Relaxed structures from a DFT study of the aqueous cleavage of the Si-Ge bond of Si(GeH3)F2-GeH3 (a cluster model of SiGe) by HF2⁻; 3 further explicit waters

They can include metastable forms and fragments. Learned potentials proposed many of the starting structures.

The reactants' complex (4 F, 2 Ge, 13 H, 3 O and 1 Si atoms, charge -1, singlet), relaxed in B3LYP-D4 in a continuum of water:
23
pbc="F F F"
F 0.698 -1.282 -1.208
Si -0.533 -0.338 -1.711
F -0.718 -0.939 -3.237
Ge 0.173 1.92 -2.071
Ge -2.587 -0.9 -0.621
F -0.141 0.51 0.686
F -1.33 2.265 1.728
O 2.513 0.811 0.909
O -0.027 -1.643 2.279
O 2.739 -1.86 1.778
H -0.731 2.894 -1.297
H 0.084 2.259 -3.575
H 1.631 2.112 -1.615
H -3.592 -1.451 -1.656
H -2.355 -1.981 0.451
H -3.203 0.343 0.041
H -0.829 1.519 1.275
H 1.533 0.747 0.804
H 2.834 1.053 0.028
H -0.123 -0.858 1.688
H -0.627 -2.304 1.903
H 2.808 -0.943 1.432
H 1.783 -1.934 1.989

An intermediate (4 F, 2 Ge, 13 H, 3 O and 1 Si atoms, charge -1, singlet), relaxed in B3LYP-D4 in a continuum of water:
23
pbc="F F F"
F 2.078 1.319 -1.53
Si 1.51 0.369 -0.197
F 0.372 1.547 0.13
Ge 3.59 0.531 0.987
Ge 0.9 -1.391 -1.711
F 0.852 -0.546 1.188
F -2.831 0.756 2.316
O -2.753 -0.632 -1.146
O -2.396 1.954 -0.208
O -1.763 -1.158 1.327
H 4.665 1.381 0.27
H 3.391 1.142 2.396
H 4.205 -0.872 1.211
H 2.143 -1.903 -2.479
H 0.243 -2.622 -1.045
H -0.086 -0.885 -2.795
H -2.362 -0.08 1.922
H -2.146 -0.799 -1.884
H -2.665 0.334 -0.957
H -2.663 1.712 0.701
H -1.422 1.925 -0.172
H -0.794 -0.978 1.294
H -2.07 -1.102 0.383

The products' complex (4 F, 2 Ge, 13 H, 3 O and 1 Si atoms, charge -1, singlet), relaxed in B3LYP-D4 in a continuum of water:
23
pbc="F F F"
F 2.386 -2.734 -0.051
Si 1.464 -1.753 -0.991
F 2.039 -2.53 -2.396
Ge 2.261 0.344 -1.819
Ge -1.895 1.106 -1.38
F -0.036 -2.368 -1.244
F 0.857 -1.001 0.47
O -1.895 0.685 2.94
O -1.311 -1.924 2.042
O 0.414 1.459 1.653
H 1.736 1.576 -1.055
H 1.902 0.523 -3.31
H 3.806 0.369 -1.73
H -3.206 1.462 -2.105
H -1.255 2.394 -0.833
H -0.929 0.439 -2.373
H -0.56 -1.705 1.461
H -1.757 0.8 3.892
H -1.075 1.043 2.518
H -1.581 -1.052 2.408
H -2.195 0.144 -0.221
H 0.199 2.091 0.949
H 0.634 0.633 1.176

An intermediate (4 F, 2 Ge, 13 H, 3 O and 1 Si atoms, charge -1, singlet), relaxed in B3LYP-D4 in a continuum of water:
23
pbc="F F F"
F -1.116 2.289 -0.942
Si -0.702 0.694 -0.456
F -0.186 -0.941 0.088
Ge -2.891 0.292 0.635
Ge -1.464 -0.232 -2.627
F 0.896 0.907 -1.121
F -0.085 1.329 1.049
O 3.309 -0.143 -0.642
O 1.674 0.479 2.868
O 2.055 -1.395 1.189
H -3.98 1.4 0.442
H -3.625 -0.991 0.119
H -2.89 0.078 2.189
H -0.674 0.196 -3.912
H -1.494 -1.793 -2.749
H -2.936 0.158 -2.991
H 1.143 -1.327 0.757
H 2.476 0.285 -0.95
H 2.677 -0.972 0.483
H 1.238 0.215 3.693
H 0.965 0.87 2.303
H 1.994 -0.71 1.959
H 3.615 -0.689 -1.384

An intermediate (4 F, 2 Ge, 13 H, 3 O and 1 Si atoms, charge -1, singlet), relaxed in B3LYP-D4 in a continuum of water:
23
pbc="F F F"
F -1.295 1.957 2.799
Si -0.695 1.752 1.286
F -1.614 3.077 0.733
Ge 1.291 2.761 0.416
Ge -1.652 -3.221 0.007
F -1.612 0.736 0.355
F 0.182 0.371 1.863
O -0.559 0.405 -2.281
O 0.709 -1.726 -1.482
O 2.136 -0.95 0.525
H 2.6 2.061 0.838
H 1.392 4.246 0.832
H 1.236 2.739 -1.131
H -1.986 -4.773 -0.094
H -3.136 -2.702 -0.231
H -1.686 -3.133 1.594
H 1.472 -0.469 1.067
H 0.04 1.169 -2.321
H 2.791 -0.275 0.285
H 1.32 -1.418 -0.719
H -0.079 -2.287 -1.006
H 0.256 -0.889 -1.841
H -1.11 0.569 -1.492
